Relaxed surfaces of BaRa2K2O4 (R-3m)

Miller indices refer to the conventional cell with roughly a = 4.1 Å, c = 42.1 Å. A slab's termination, or an adsorbate's site, needn't be the most stable one. Unless it was free, the lattice is the bulk crystal's, which may come from another functional.

A (0001) slab (1 Ba, 2 K, 4 O and 2 Ra atoms), relaxed in r2SCAN:
9
Lattice="4.074 0 0 -2.037 3.5282 0 0 0 27.7877" pbc="T T F"
K 0 0 7.915
O 0 2.352 9.082
Ra 2.037 1.176 10.703
O 0 0 12.349
Ba 0 2.352 13.894
O 2.037 1.176 15.439
Ra 0 0 17.085
O 0 2.352 18.706
K 2.037 1.176 19.872

A (0001) slab (2 Ba, 4 K, 8 O and 4 Ra atoms), relaxed in r2SCAN with the first 10 atoms held:
18
Lattice="4.074 0 0 -2.037 3.5282 0 0 0 41.7506" pbc="T T F"
Ba 0 2.352 13.894
O 2.037 1.176 15.441
Ra 0 0 17.084
O 0 2.352 18.72
K 2.037 1.176 19.828
K 0 2.352 21.923
O 2.037 1.176 23.031
Ra 0 0 24.667
O 0 2.352 26.31
Ba 2.037 1.176 27.857
K 0 0 7.915
O 0 2.352 9.082
Ra 2.037 1.176 10.703
O 0 0 12.349
O 0 0 29.402
Ra 0 2.352 31.048
O 2.037 1.176 32.669
K 0 0 33.835
